Relaxed crystal structures

PbCu2S3 (Cc), relaxed in HSE06:
{"group": "Cc", "cell": {"a": 6.785, "b": 11.707, "c": 6.795, "beta": 109.9}, "sites": [["Cu", "4a", 0, 0.0802, 0], ["Cu", "4a", 0.009, 0.2457, 0.4977], ["Pb", "4a", 0.0189, 0.4043, 0.0139], ["S", "4a", 0.3661, 0.0927, 0.1081], ["S", "4a", 0.3702, 0.2655, 0.6352], ["S", "4a", 0.4103, 0.4157, 0.1367]]}

Au2SiTe3 (Cc), relaxed in HSE06:
{"group": "Cc", "cell": {"a": 7.302, "b": 13.52, "c": 7.152, "beta": 94.23}, "sites": [["Au", "4a", -0.171, 0.1553, -0.1998], ["Au", "4a", 0, 0.2609, 0.5], ["Si", "4a", -0.0239, 0.4268, -0.0574], ["Te", "4a", 0.3233, 0.0723, 0.1069], ["Te", "4a", 0.3614, 0.2282, 0.5933], ["Te", "4a", 0.3188, 0.4339, -0.0253]]}

Ag2SiTe3 (Cc), relaxed in HSE06:
{"group": "Cc", "cell": {"a": 7.547, "b": 13.57, "c": 7.459, "beta": 106.27}, "sites": [["Ag", "4a", 0, 0.0933, 0], ["Ag", "4a", 0.019, 0.2607, 0.514], ["Si", "4a", 0.0375, 0.4209, 0.0303], ["Te", "4a", 0.4018, 0.07, 0.1666], ["Te", "4a", 0.4015, 0.2296, 0.6276], ["Te", "4a", 0.3789, 0.4162, 0.1115]]}

Ag2SiTe3 (Imm2), relaxed in HSE06:
{"group": "Imm2", "cell": {"a": 13.135, "b": 4.298, "c": 6.51}, "sites": [["Ag", "4c", 0.3397, 0, 0.025], ["Si", "2a", 0, 0, -0.0056], ["Te", "2b", 0, 0.5, 0.2383], ["Te", "4c", 0.1599, 0, 0.7942]]}

Cu2SiTe3 (Cc), relaxed in HSE06:
{"group": "Cc", "cell": {"a": 7.257, "b": 12.669, "c": 14.508, "beta": 108.88}, "sites": [["Cu", "4a", 0, 0.0001, 0], ["Cu", "4a", 0.0153, 0.6666, 0.0022], ["Cu", "4a", 0.0009, 0.1742, 0.2498], ["Cu", "4a", -0.0024, 0.8348, 0.2523], ["Si", "4a", 0.0233, 0.3348, 0.0099], ["Si", "4a", 0.0174, 0.4941, 0.2596], ["Te", "4a", 0.3839, 0.0022, 0.0682], ["Te", "4a", 0.386, 0.3321, 0.0656], ["Te", "4a", 0.3904, 0.6719, 0.0626], ["Te", "4a", 0.3823, 0.1632, 0.319], ["Te", "4a", 0.3803, 0.5044, 0.3121], ["Te", "4a", 0.3758, 0.8372, 0.3159]]}
